Relaxed structures: MoN on amorphous HfSiO4

The learned potential PET-MAD made the oxide and the electrode by melting and quenching. DFT then relaxed the atoms toward forces of 0.1 eV/Å.

A periodic stack of oxide and electrode (Hf19Mo59N59O76Si19), relaxed in r2SCAN:
232
Lattice="10.5 0 0 0 10.5 0 0 0 27.6215" pbc="T T T"
O 10.406 3.072 0.028
Hf 3.996 7.885 0.331
O 6.867 2.102 0.358
O 7.714 7.153 0.377
O 1.04 0.711 0.53
Si 10.157 1.584 0.607
O 2.079 8.918 0.649
O 5.862 9.081 0.821
O 6.242 4.724 1.175
O 0.616 6.375 1.241
O 4.135 6.253 1.306
Hf 10.473 8.232 1.252
Hf 5.869 0.735 1.432
Si 7.234 8.327 1.367
O 8.647 9.173 1.463
O 9.012 4.728 1.57
O 3.915 0.804 1.868
O 9.352 1.722 2.01
Hf 7.587 3.387 1.969
O 3.731 3.787 2.034
Si 4.827 4.993 2.01
Si 10.172 5.574 2.296
Hf 2.346 10.165 2.359
O 3.575 8.469 2.497
O 0.377 9.633 2.715
O 7.084 0.124 2.795
O 5.823 2.322 2.78
O 6.95 7.674 2.828
O 9.484 7.023 2.904
Hf 8.99 0.045 3.283
O 0.442 4.805 3.448
Hf 4.014 2.539 3.536
O 5.266 5.243 3.541
O 2.208 1.285 3.739
O 7.655 3.86 3.819
Si 8.183 7.441 3.859
Si 3.333 7.896 4.047
O 2.113 6.875 4.23
O 2.808 9.455 4.484
O 8.491 8.871 4.583
O 3.496 4.218 4.832
O 4.595 7.231 4.781
O 9.294 1.042 4.897
O 7.978 6.268 4.892
Hf 1.608 5.051 5.032
Si 2.681 0.473 5.135
Si 4.696 5.544 5.138
Si 7.58 4.711 5.162
O 4.081 1.202 5.37
O 0.595 3.367 5.747
O 6.085 4.848 5.839
O 8.669 4.047 6.112
O 1.59 0.52 6.278
Hf 10.399 1.51 6.463
O 0.615 5.609 6.68
Mo 8.098 9.398 6.686
N 3.876 5.892 6.809
Si 10.075 4.29 6.944
N 5.964 2.156 6.987
N 8.338 7.84 7.373
N 9.499 10.384 7.472
Mo 4.658 0.851 7.628
N 4.208 4.918 7.644
N 6.588 9.986 7.625
N 3.954 9.332 7.817
O 10.255 2.941 7.953
Mo 5.831 3.752 8.044
N 1.367 8.106 8.243
N 9.34 5.213 8.267
Mo 3.301 7.422 8.458
Mo 6.916 1.304 8.662
N 3.141 1.328 8.803
Mo 7.843 6.445 8.845
Mo 10.333 9.192 8.846
N 7.624 3.152 8.868
Mo 0.37 6.374 8.9
Mo 2.396 9.889 9.062
N 2.237 5.733 9.24
Mo 5.37 9.318 9.255
N 6.233 5.451 9.356
N 6.862 8.113 9.516
Mo 4.13 5.041 9.612
N 0.553 0.337 9.778
Mo 9.348 3.735 9.787
N 9.435 7.455 9.78
N 8.16 0.348 10.033
Mo 4.687 2.079 10.158
N 4.251 7.041 10.167
Mo 2.001 1.759 10.387
N 3.185 3.473 10.545
Mo 6.747 3.875 10.617
N 0.461 3.034 10.805
Mo 1.218 4.992 10.79
N 5.225 0.013 10.882
Mo 8.455 8.945 10.864
Mo 6.125 6.936 11.017
Mo 9.678 1.25 11.099
Mo 9.047 6.045 11.251
N 1.186 7.462 11.297
Mo 0.9 9.489 11.327
N 8.365 2.805 11.446
Mo 6.92 1.026 11.512
Mo 3.124 7.767 11.685
N 5.577 2.68 12.004
N 7.225 5.512 11.986
Mo 3.468 10.456 11.971
Mo 5.826 9.208 12.456
Mo 3.341 3 12.572
N 0.252 5.418 12.56
Mo 9.832 3.55 12.684
Mo 10.31 7.5 12.852
N 9.754 1.431 13.152
Mo 8.75 10.05 13.215
N 4.062 4.773 13.292
N 4.067 8.804 13.281
Mo 1.228 1.012 13.378
Mo 7.517 7.179 13.36
N 0.298 9.432 13.366
Mo 6.15 4.581 13.458
N 2.462 6.955 13.549
N 7.304 1.046 13.618
N 3.485 1.237 13.639
N 1.312 3.023 13.573
Mo 4.578 6.619 13.732
Mo 1.998 4.952 13.757
N 8.37 4.315 13.93
Mo 5.439 1.663 14.038
N 7.095 8.947 14.067
Mo 2.164 9.081 14.09
Mo 8.311 2.444 14.556
N 9.271 7.082 14.61
N 6.468 6.13 14.836
N 6.255 3.229 14.989
Mo 6.997 10.367 15.463
Mo 3.394 0.57 15.595
Mo 0.589 3.152 15.625
Mo 8.442 5.568 15.56
N 2.416 4.763 15.7
Mo 2.678 6.83 15.711
N 9.635 1.795 15.79
N 9.163 9.755 15.762
Mo 0.502 0.233 15.925
N 2.379 9.374 16.035
N 4.464 7.492 16.329
N 2.112 1.87 16.363
Mo 9.581 7.942 16.427
N 0.896 7.299 16.452
N 9.669 4.273 16.614
Mo 5.878 2.309 16.692
Mo 6.315 6.652 16.823
Mo 2.864 3.533 17.241
Mo 0.891 5.402 17.184
Mo 4.967 9.303 17.21
N 7.382 1.2 17.307
N 8.215 6.882 17.342
N 6.785 9.213 17.274
N 4.541 0.736 17.532
Mo 8.951 2.416 17.597
N 4.704 3.639 17.555
Mo 8.658 10.225 17.732
Mo 1.482 8.847 17.799
Mo 1.312 1.324 18.241
Mo 3.76 6.937 18.187
Mo 8.899 5.294 18.274
N 7.674 3.757 18.388
Mo 5.983 4.885 18.381
N 10.067 8.656 18.467
N 3.497 8.741 18.788
Mo 3.45 0.149 19.034
N 9.93 1.125 18.951
N 2.053 2.974 19.086
N 0.167 5.407 19.112
Mo 2.074 4.791 19.425
N 4.135 5.507 19.505
O 7.15 6.114 19.717
Mo 10.495 9.927 19.735
O 6.87 8.956 20.443
Si 6.871 7.321 20.718
O 4.19 0.223 21.235
O 5.483 7.156 21.548
O 5.551 3.77 21.599
O 2.364 5.263 21.625
Hf 4.466 5.419 21.59
O 10.47 8.612 21.586
O 8.111 7.145 21.766
O 6.656 1.262 21.936
Hf 6.032 9.931 21.911
O 10.354 5.983 22.198
Si 9.589 7.377 22.185
Si 6.482 2.804 22.48
Si 3.412 0.704 22.58
O 9.814 0.753 22.632
O 8.013 3.41 22.555
O 1.996 10.476 22.586
Si 1.143 5.139 22.658
O 0.722 3.55 22.839
O 3.198 2.237 23.012
Hf 0.405 9.717 23.292
Hf 9.464 2.487 23.362
O 6.905 9.005 23.443
O 4.337 5.712 23.628
O 9.437 8.027 23.766
O 4.384 10.497 23.783
O 5.972 2.718 24.012
O 1.53 5.693 24.136
Hf 2.015 2.79 24.531
Si 7.893 8.296 24.483
O 1.484 8.685 24.737
O 8.241 1.57 24.941
O 10.466 3.095 25.145
O 7.56 6.868 25.113
O 0.001 0.214 25.174
Si 4.106 0.256 25.404
O 2.598 1.013 25.433
Hf 4.061 5.538 25.481
O 8.193 9.445 25.608
Si 8.971 0.344 25.741
O 2.969 3.871 25.69
Hf 0.948 6.893 25.666
Hf 6.541 2.611 25.889
O 5.643 4.395 26.103
O 5.26 1.041 26.175
O 8.176 3.987 26.341
O 10.235 5.474 26.338
O 3.653 9.485 26.325
Si 9.819 3.943 26.419
O 2.69 6.8 26.522
Hf 1.56 9.879 26.48
O 5.256 6.894 26.601
Hf 7.004 5.857 26.741
O 0.091 8.413 26.859
O 9.121 0.76 27.271

A periodic stack of oxide and electrode (Hf19Mo59N59O76Si19), relaxed in r2SCAN:
232
Lattice="10.5 0 0 0 10.5 0 0 0 27.3652" pbc="T T T"
O 4.489 8.229 0.007
Hf 9.749 4.446 0.122
O 10.039 8.808 0.147
O 1.742 7.513 0.238
O 2.104 10.42 0.19
O 3.662 5.317 0.349
O 1.256 4.234 0.369
O 8.649 0.858 0.635
O 4.872 0.642 0.887
Si 2.701 4.24 1.077
O 7.436 8.768 1.124
O 3.382 2.704 1.169
Hf 5.604 9.271 1.242
Hf 1.07 9.162 1.251
Hf 8.713 7.335 1.464
O 9.691 2.999 1.784
Si 9.469 1.405 1.893
O 5.982 3.797 1.955
O 9.671 5.468 2.062
O 7.092 6.294 2.114
O 0.343 0.58 2.163
Hf 5.13 2.121 2.382
O 2.629 4.624 2.654
O 6.391 0.471 2.832
O 10.111 8.313 2.786
O 4.61 8.507 2.769
Si 6.528 5.026 2.913
O 2.429 10.027 3.098
O 8.781 1.302 3.374
Hf 9.642 4.176 3.557
O 7.713 4.315 3.778
Si 3.603 9.107 3.815
O 5.326 5.483 3.934
Si 7.557 0.34 3.951
O 1.192 2.833 4.019
Hf 1.168 0.763 4.102
Si 2.037 4.281 4.099
O 8.082 9.31 4.112
O 4.938 2.364 4.298
Si 9.592 8.697 4.318
O 0.847 5.337 4.408
O 2.735 8.056 4.691
O 4.407 10.095 4.84
O 10.483 9.945 4.89
O 3.208 4.367 5.198
O 9.631 7.419 5.27
O 7.212 0.997 5.374
Si 4.629 5.191 5.357
O 9.579 4.182 5.643
O 2.231 0.576 5.898
Hf 5.932 2.296 6.085
O 4.221 6.555 6.127
Si 3.041 7.634 6.241
O 5.63 4.314 6.286
Hf 10.476 5.926 6.327
Si 3.712 10.457 6.257
O 1.662 7.11 6.912
O 4.584 1.09 7.032
O 3.533 9.02 7.01
N 9.979 1.73 7.391
Mo 9.126 3.669 7.528
Mo 0.906 0.415 7.703
N 8.871 5.792 7.724
N 7.287 2.714 7.793
N 0.808 4.433 7.955
N 6.25 6.599 7.963
N 8.392 9.288 8.019
Mo 7.004 4.756 8.148
Mo 8.49 0.763 8.335
N 2.176 1.379 8.713
Mo 7.833 7.597 8.665
N 1.171 9.291 8.855
Mo 0.631 2.646 9.017
N 3.344 6.416 9.012
Mo 4.106 1.978 9.101
N 4.796 3.8 9.13
Mo 1.57 7.235 9.116
Mo 2.619 4.464 9.237
Mo 10.099 5.37 9.39
N 6.753 0.704 9.517
Mo 5.269 7.179 9.487
Mo 9.788 9.347 9.507
N 9.456 7.293 9.818
Mo 6.723 2.737 9.874
N 7.797 4.592 10.065
N 6.954 7.998 10.385
Mo 5.769 9.673 10.36
N 4.195 0.634 10.572
Mo 2.272 9.191 10.646
Mo 8.383 0.496 10.831
N 4.121 8.493 10.816
Mo 2.519 1.778 11.053
N 0.611 2.541 11.107
Mo 9.233 3.411 11.06
N 5.247 5.821 11.068
Mo 4.577 3.891 11.192
Mo 3.152 6.631 11.152
N 1.288 7.591 11.303
Mo 1.611 4.333 11.519
N 10.303 5.244 11.549
N 1.396 0.103 11.701
N 9.338 9.377 11.686
Mo 9.83 7.344 11.845
Mo 6.929 4.739 11.895
Mo 7.409 8.641 12.257
N 3.101 3.185 12.392
N 8.063 6.426 12.38
N 6.903 0.271 12.452
Mo 4.915 1.014 12.453
N 5.95 2.913 12.495
Mo 0.154 1.386 12.757
Mo 4.322 8.594 12.837
N 2.431 5.729 12.891
Mo 7.79 2.131 13.035
N 9.508 3.116 13.125
N 5.838 7.51 13.079
Mo 4.741 5.841 13.167
Mo 2.529 0.135 13.418
Mo 1.696 7.629 13.429
Mo 9.188 5.057 13.468
Mo 9.809 9.082 13.827
N 9.152 0.529 13.957
N 10.195 6.891 13.959
N 4.618 10.204 14.005
Mo 2.62 2.949 14.257
Mo 7.116 6.437 14.253
N 7.824 8.623 14.322
Mo 7.131 0.111 14.505
N 1.236 1.412 14.502
Mo 6.289 3.613 14.522
N 3.549 7.533 14.51
N 1.302 9.246 14.556
N 4.361 4.444 14.687
N 7.661 2.085 15.093
N 1.247 4.232 15.109
N 7.9 4.739 15.181
Mo 2.755 5.676 15.15
Mo 4.379 0.809 15.664
Mo 9.596 1.311 15.742
N 6.117 7.157 15.889
Mo 10.238 7.199 15.923
Mo 4.45 8.56 15.983
Mo 1.793 0.005 16.069
N 3.436 2.502 16.112
N 9.649 9.021 16.065
N 6.086 10.24 16.224
Mo 7.597 8.544 16.438
Mo 0.384 3.549 16.608
N 1.424 6.497 16.564
Mo 7.833 3.19 16.835
Mo 4.916 3.821 16.791
Mo 8.046 5.887 16.94
N 3.937 5.565 17.038
N 0.705 1.508 17.096
N 9.295 4.37 17.535
N 8.546 1.318 17.58
Mo 5.565 6.778 17.726
Mo 10.034 10.263 17.656
Mo 2.235 7.829 17.775
Mo 6.984 0.142 17.925
Mo 2.651 2.475 17.912
N 1.484 9.586 17.933
N 4.204 8.236 18.013
N 6.335 2.895 18.104
Mo 0.291 5.744 18.196
Mo 3.545 10.177 18.154
N 1.522 4.049 18.298
N 8.291 9.216 18.371
Mo 3.348 4.913 18.851
N 7.266 6.32 18.863
N 5.492 0.339 18.99
Mo 8.828 7.476 18.988
Mo 6.188 4.642 19.085
Mo 4.802 2.248 19.244
N 3.015 1.142 19.262
N 2.021 6.537 19.385
N 4.605 4.262 20.191
O 10.319 8.443 20.17
O 9.797 5.787 20.423
O 0.055 0.609 20.473
O 10.006 3.193 20.989
O 7.516 4.275 21.061
Hf 1.106 7.1 21.102
Si 10.165 9.708 21.221
Si 9.128 4.54 21.302
Si 0.346 1.9 21.494
O 4.768 2.065 21.489
O 1.945 2.232 21.595
O 8.695 9.638 21.841
Hf 5.759 3.825 22.127
O 2.806 7.724 22.081
Si 3.368 1.8 22.284
O 0.787 9.124 22.264
O 4.816 5.453 22.629
O 3.286 0.276 22.754
O 1.296 5.763 22.77
O 10.284 1.265 22.876
O 9.337 4.948 22.867
Hf 3.316 6.332 23.398
O 3.648 2.932 23.491
Hf 2.309 9.306 23.6
Si 0.219 4.912 23.743
O 6.978 7.886 23.68
Hf 8.213 9.466 23.73
O 6.66 0.293 23.791
O 0.768 3.429 23.894
O 6.603 3.77 23.935
O 4.369 7.779 24.518
O 9.631 8.317 24.537
Hf 0.372 1.644 24.755
O 1.426 10.478 24.838
O 1.985 7.603 24.943
Si 5.985 7.77 24.929
Si 3.327 3.442 25.02
O 3.09 5.059 25.012
O 9.112 0.392 25.219
O 0.02 5.521 25.232
Si 6.044 0.251 25.258
O 4.467 0.43 25.473
O 2.242 2.427 25.709
O 6.021 6.345 25.739
Hf 6.316 4.344 25.762
O 6.394 9.178 25.774
O 4.628 3.206 25.987
Hf 0.09 7.494 25.95
O 6.906 1.339 26.191
O 9.694 2.495 26.298
Si 8.527 1.307 26.433
Hf 3.349 6.917 26.582
O 7.823 4.068 26.91
Hf 3.398 1.204 26.966
O 9.248 6.418 27.136

A periodic stack of oxide and electrode (Hf19Mo59N59O76Si19), relaxed in r2SCAN:
232
Lattice="10.5 0 0 0 10.5 0 0 0 27.1969" pbc="T T T"
O 5.401 9.499 0.008
Hf 1.037 2.286 0.124
O 3.186 5.494 0.412
O 9.623 2.131 0.487
Hf 9.924 6.588 0.495
Si 1.898 9.213 0.646
O 0.91 7.944 0.682
O 7.827 9.845 0.944
O 1.096 0.015 1.349
O 5.158 7.265 1.423
Si 4.844 8.854 1.411
O 3.255 9.086 1.54
O 8.539 7.32 1.561
O 2.035 2.695 1.804
O 4.707 3.593 1.844
O 7.511 3.137 1.905
O 0.017 5.285 1.87
Hf 4.068 5.81 2.062
Si 3.391 2.789 2.587
Si 6.151 3.619 2.637
Hf 7.943 8.86 2.708
O 5.685 9.456 2.665
Si 0.438 10.49 2.911
O 6.154 5.222 3.005
O 9.817 9.353 3.044
O 3.972 1.432 3.155
O 10.275 1.421 3.232
O 2.846 6.847 3.207
Si 10.237 5.362 3.444
Hf 8.454 2.006 3.624
O 7.506 0.3 3.732
O 3.187 4.051 3.67
O 8.673 5.119 3.79
O 6.137 2.679 3.949
O 1.627 10.194 3.973
Hf 5.423 0.467 4.125
O 0.31 6.765 4.08
O 0.576 4.195 4.221
Si 7.242 5.816 4.209
O 7.309 7.408 4.16
Si 1.863 6.968 4.455
Si 2.051 4.164 4.878
O 4.074 9.801 4.96
Si 2.507 9.826 5.272
O 8.303 2.552 5.419
O 6.7 5.064 5.529
O 2.306 5.704 5.476
O 2.147 8.181 5.507
O 2.288 3.048 5.941
O 5.752 1.134 6.052
Hf 6.488 3.096 6.19
O 2.204 0.243 6.577
N 4.906 7.205 6.798
N 7.619 9.304 6.941
Mo 3.224 6.933 7.142
Mo 6.797 7.649 7.217
Hf 3.146 1.986 7.436
O 4.76 3.321 7.494
N 10.298 8.851 7.495
Mo 6.01 10.346 7.82
N 7.565 3.099 7.948
N 8.303 6.535 7.926
N 2.988 8.67 8.124
N 1 6.406 8.347
Mo 8.871 10.127 8.293
N 0.085 0.878 8.477
N 4.439 0.837 8.595
N 3.291 5.564 8.567
Mo 9.953 7.404 8.556
Mo 1.385 9.816 8.567
Mo 8.062 4.711 8.841
N 5.923 8.479 8.88
Mo 9.354 2.397 9.067
N 2.414 2.835 9.145
Mo 6.87 1.88 9.321
N 10.095 4.275 9.251
Mo 1.534 4.711 9.401
N 6.172 5.382 9.353
Mo 4.33 4.145 9.459
Mo 4.193 9.502 9.513
Mo 2.515 7.327 9.65
N 8.728 8.67 9.762
Mo 7.124 7.111 9.904
N 8.334 0.759 9.996
N 0.854 8.488 9.96
Mo 6.945 9.762 10.208
Mo 1.137 1.381 10.278
Mo 3.925 1.69 10.496
N 5.655 2.836 10.507
N 1.762 5.82 10.97
N 5.439 0.344 11.08
N 3.778 8.082 11.098
Mo 9.187 4.612 11.176
Mo 6.414 4.649 11.272
Mo 2.022 9.425 11.361
N 0.073 0.153 11.504
Mo 9.862 8.657 11.512
Mo 8.92 1.929 11.605
N 4.327 4.982 11.563
N 6.415 8.252 11.563
N 2.344 2.137 11.742
Mo 2.542 4.106 11.949
Mo 5.101 6.808 12.168
Mo 6.023 1.911 12.348
Mo 4.588 9.54 12.349
N 7.702 3.43 12.389
N 1.04 7.895 12.423
Mo 0.631 5.943 12.595
Mo 7.687 6.99 12.572
N 7.668 0.746 12.882
N 9.214 5.583 13.065
Mo 3.468 1.487 13.28
Mo 9.55 10.492 13.269
N 9.957 2.1 13.389
N 8.958 8.432 13.429
N 2.882 9.951 13.383
Mo 4.693 4.329 13.597
N 1.647 4.644 13.713
N 4.045 6.455 13.819
Mo 7.428 4.796 13.983
N 5.072 2.366 14.114
Mo 0.709 8.404 14.339
Mo 8.198 2.149 14.351
N 5.359 9.137 14.378
Mo 0.521 3.28 14.577
Mo 3.444 8.223 14.691
Mo 7.391 9.149 14.681
Mo 8.902 6.768 14.855
Mo 5.82 6.985 14.878
N 0.127 10.289 14.915
N 1.968 2.153 14.954
N 0.439 6.67 15.057
Mo 2.113 0.137 15.248
Mo 2.649 5.729 15.195
N 7.322 0.703 15.481
N 3.946 4.23 15.662
Mo 3.917 2.213 15.855
N 7.284 5.926 15.928
N 1.917 8.681 15.905
N 9.492 2.272 16.059
Mo 9.112 0.148 16.212
Mo 8.404 4.028 16.344
N 8.558 8.394 16.28
Mo 4.906 9.645 16.325
Mo 5.691 4.755 16.595
Mo 0.473 5.432 16.715
N 2.331 6.327 17.089
N 4.843 0.997 17.168
Mo 6.73 1.515 17.166
Mo 0.567 2.761 17.281
Mo 3.08 4.365 17.495
Mo 7.087 8.859 17.515
N 6.908 3.432 17.62
Mo 8.495 6.407 17.612
Mo 4.135 7.242 17.575
Mo 2.743 0.425 17.698
N 2.516 2.497 17.723
Mo 1.597 8.298 17.815
N 3.49 9.089 17.905
N 7.949 0.009 18.138
N 10.364 6.823 18.2
N 4.68 5.213 18.392
N 0.839 10.088 18.374
Mo 9.807 0.623 18.689
N 5.828 7.818 18.751
N 9.956 2.55 19.021
Mo 10.12 4.788 18.963
Mo 8.044 3.137 19.186
Mo 6.184 6.095 19.237
N 8.056 5.222 19.334
O 1.58 5.158 20.122
O 0.944 8.199 20.355
N 6.72 2.539 20.491
Si 1.032 6.604 20.713
O 9.04 9.57 20.846
O 6.299 9.896 20.836
O 3.527 0.126 20.896
O 10.034 6.11 21.053
N 5.831 2.465 21.232
O 7.487 7.465 21.157
O 0.889 0.12 21.31
O 2.198 2.465 21.344
O 6.228 5.13 21.286
Si 7.579 9.043 21.426
Si 0.076 9.223 21.36
Hf 8.177 5.579 21.539
Si 4.792 9.76 21.502
Si 2.284 0.886 21.637
O 4.444 8.195 21.641
O 1.92 6.602 22.112
Hf 1.839 4.261 22.2
O 3.681 4.878 22.392
O 8.7 3.918 22.71
O 10.418 8.495 22.787
Hf 5.471 4.192 22.949
O 8.317 1.144 22.986
O 4.917 10.434 22.986
Hf 3.86 7.016 23.139
O 7.367 9.184 23.076
O 0.14 2.278 23.208
O 2.363 0.781 23.328
Si 9.026 2.487 23.416
O 0.47 5.223 23.541
O 5.623 6.093 23.715
O 8.232 6.254 23.684
O 2.496 8.586 23.681
O 6.398 2.684 23.811
Hf 6.561 0.743 23.895
O 2.247 3.317 24.046
Hf 0.952 7.257 23.978
Si 1.439 1.918 24.132
Hf 6.844 7.646 24.282
O 4.914 8.355 24.544
O 2.67 6.263 24.698
Hf 9.408 5.031 24.763
Hf 3.582 9.869 24.772
O 8.864 2.973 25.014
O 4.583 3.962 25
O 4.682 1.113 25.175
O 1.129 1.311 25.556
O 10.27 6.756 25.56
O 7.243 0.189 25.663
Si 4.748 2.577 25.912
Hf 2.756 4.624 25.876
O 7.394 8.125 26.079
O 0.883 4.057 26.374
O 2.439 9.551 26.353
O 3.312 2.724 26.695
O 6.136 2.697 26.74
O 8.647 4.98 26.727
Si 7.016 9.559 26.803
Hf 8.086 3.077 26.997

A periodic stack of oxide and electrode (Hf19Mo59N59O76Si19), relaxed in r2SCAN:
232
Lattice="10.5 0 0 0 10.5 0 0 0 26.9025" pbc="T T T"
O 9.042 2.094 0.282
O 6.342 2.531 0.428
Hf 4.523 1.779 0.522
O 3.245 10.358 0.472
Si 0.11 2.095 0.666
O 9.56 6.973 0.665
O 0.629 0.572 0.83
Si 7.793 2.829 1.011
O 8.106 4.404 1.008
O 1.581 4.932 1.122
O 6.716 7.563 1.211
O 9.226 9.445 1.428
Hf 0.801 6.724 1.527
O 1.366 8.876 1.843
Si 2.923 9.599 1.881
Si 0.099 10.036 1.945
O 3.327 2.361 2.023
O 3.834 5.362 2.016
Hf 8.171 6.066 2.007
O 5.572 0.544 2.067
O 4.033 8.461 2.056
O 0.365 2.742 2.17
O 7.84 2.106 2.529
Hf 2.273 3.779 2.644
O 10.027 5.908 2.954
Si 6.538 1.274 3.135
O 2.834 0.062 3.163
Hf 5.662 8.572 3.192
O 0.041 0.173 3.409
O 7.294 5.085 3.505
O 7.656 7.723 3.457
Si 3.735 5.885 3.567
O 2.109 6.494 3.565
O 7.223 10.411 3.845
O 4.895 6.906 3.997
Hf 10.11 2.241 4.133
O 5.943 2.167 4.311
O 3.497 4.434 4.276
O 0.947 3.938 4.369
O 10.266 8.048 4.399
O 4.785 9.671 4.628
Si 3.407 0.049 4.698
Si 8.693 7.708 4.66
Hf 0.609 5.958 4.871
O 8.884 3.57 4.984
Si 7.761 4.72 4.984
O 3.564 1.564 5.313
Si 7.821 0.018 5.358
O 9.25 0.723 5.413
O 0.989 1.646 5.4
O 8.722 6.214 5.405
O 2.311 9.683 5.537
Hf 0.362 9.857 5.553
O 8.174 8.929 5.663
O 6.555 4.469 6.031
Hf 2.157 3.229 6.132
Hf 5.328 2.202 6.243
O 1.876 5.397 6.292
O 6.947 0.832 6.376
N 0.063 8.287 6.997
O 3.946 3.57 7.087
N 6.436 7.842 7.342
Mo 5.96 5.967 7.421
N 4.823 0.398 7.452
Mo 4.731 8.883 7.541
N 3.146 7.746 7.587
Mo 3.593 5.818 7.691
Mo 8.511 7.975 7.675
N 1.29 2.982 8.002
N 9.886 5.061 8.077
Mo 1.704 9.142 8.109
Mo 0.169 6.769 8.319
Mo 6.662 0.679 8.506
N 8.308 2.112 8.603
N 6.734 4.726 8.715
Mo 1.239 1.146 8.824
N 8.056 9.599 8.752
Mo 9.885 3.338 9.001
Mo 3.84 0.685 9.2
Mo 3.038 3.456 9.32
Mo 6.553 8.268 9.406
N 0.167 9.949 9.385
N 4.801 2.5 9.541
Mo 8.417 5.668 9.512
N 1.44 7.645 9.545
Mo 6.84 2.99 9.665
N 3.455 5.558 9.696
Mo 3.488 7.74 9.744
Mo 9.082 0.715 9.873
Mo 9.352 8.486 10.078
N 5.854 10.144 10.074
Mo 5.424 5.507 10.185
N 0.114 1.963 10.368
N 9.915 4.628 10.61
Mo 1.593 9.313 10.729
N 6.764 6.884 10.81
N 2.02 3.62 11.048
N 8.086 2.083 11.247
Mo 2.044 1.612 11.295
N 6.318 4.021 11.392
Mo 4.275 9.974 11.371
Mo 6.875 0.494 11.597
Mo 4.685 2.33 11.584
N 8.736 9.947 11.676
Mo 8.38 4.059 11.823
Mo 3.363 5.061 11.84
Mo 10.146 6.292 11.801
N 0.302 8.187 11.852
N 3.169 8.321 11.863
Mo 5.101 7.421 12.046
Mo 7.681 8.014 12.211
N 0.879 0.271 12.33
Mo 9.649 1.488 12.386
Mo 0.742 3.896 12.516
N 1.587 5.924 12.5
N 3.437 0.959 12.599
N 8.454 6.12 12.658
N 5.922 9.286 12.653
N 6.012 1.629 13.003
N 4.011 3.601 13.051
Mo 5.731 4.653 13.15
Mo 10.083 9.403 13.316
N 4.368 6.164 13.351
Mo 1.843 8.101 13.487
Mo 4.707 0.05 13.958
Mo 1.91 1.115 14.075
N 1.503 3.241 14.207
N 8.283 8.281 14.235
N 9.221 0.775 14.341
Mo 8.862 4.974 14.3
Mo 7.446 1.834 14.394
N 6.944 5.466 14.535
Mo 1.452 5.596 14.526
N 3.763 8.773 14.516
N 1.207 9.77 14.703
Mo 3.561 3.314 14.947
Mo 10.262 2.45 15.013
Mo 9.903 7.349 15.084
N 6.185 0.33 15.305
Mo 4.002 6.868 15.273
N 3.54 1.377 15.424
Mo 7.919 9.851 15.372
N 8.35 3.284 15.481
N 2.951 5.047 15.736
N 10.312 5.301 15.757
Mo 7.17 7.088 15.879
Mo 6.53 4.253 16.058
Mo 5.142 9.16 16.102
Mo 1.948 8.382 16.161
N 5.533 6 16.344
Mo 0.137 10.371 16.422
N 4.844 3.356 16.56
N 0.081 8.168 16.811
Mo 5.497 1.451 16.918
Mo 2.169 1.688 16.958
N 0.009 1.83 17.047
N 8.696 0.015 17.139
Mo 8.461 2.266 17.18
N 3.57 7.843 17.22
Mo 0.355 4.086 17.383
N 1.755 10.19 17.445
Mo 2.809 5.939 17.493
Mo 9.633 6.425 17.45
Mo 7.434 9.097 17.791
N 7.714 7.13 17.924
N 2.112 3.466 17.97
Mo 3.67 9.951 18.004
N 0.958 5.951 18.076
N 5.757 9.743 18.084
N 9.126 4.076 18.231
Mo 6.135 5.694 18.231
N 3.826 1.376 18.293
N 6.638 2.203 18.255
Mo 3.99 3.373 18.338
N 4.285 5.387 18.729
Mo 7.43 3.785 19.053
N 3.21 8.781 19.678
O 10.297 8.222 20.014
N 2.986 7.821 20.187
O 7.976 9.608 20.258
O 6.057 0.923 20.498
O 4.275 2.924 20.507
Si 9.375 9.204 20.971
Si 5.637 2.329 21.141
O 6.896 3.407 21.172
Si 6.709 10.142 21.195
O 0.16 5.735 21.343
Si 0.233 7.306 21.341
O 5.614 8.954 21.297
O 1.322 3.06 21.511
O 10.17 10.351 21.731
O 9.239 7.903 22.082
Hf 2.987 2.445 22.227
O 1.322 8.098 22.189
O 2.606 0.499 22.396
O 2.917 4.837 22.547
O 7.279 0.014 22.649
O 5.24 2.174 22.723
O 4.259 7.16 22.702
Hf 0.837 4.498 22.785
Si 5.4 8.296 22.767
Hf 1.137 9.954 23.052
Hf 6.946 3.89 23.242
O 6.785 7.645 23.217
O 8.385 5.201 23.422
Si 3.977 5.712 23.364
O 5.341 4.933 23.668
O 4.969 9.496 23.802
Hf 8.511 7.098 23.883
O 10.291 3.264 23.969
O 2.264 2.869 24.07
O 0.689 6.22 24.179
Hf 6.484 0.688 24.385
O 0.71 0.734 24.545
O 7.293 2.462 24.466
O 2.164 8.642 24.633
Si 0.865 2.333 24.743
O 3.219 6.107 24.817
Si 1.796 7.052 24.983
O 9.647 8.428 24.97
O 4.74 0.854 25.541
Hf 3.816 9.572 25.502
O 7.416 7.198 25.739
O 7.416 10.129 25.745
O 4.928 8.212 26.235
O 0.927 2.715 26.338
O 3.75 3.421 26.544
Hf 8.582 8.759 26.548
O 1.858 6.988 26.617
O 5.385 5.706 26.687
Si 6.055 7.134 26.662
Hf 3.469 5.24 26.868
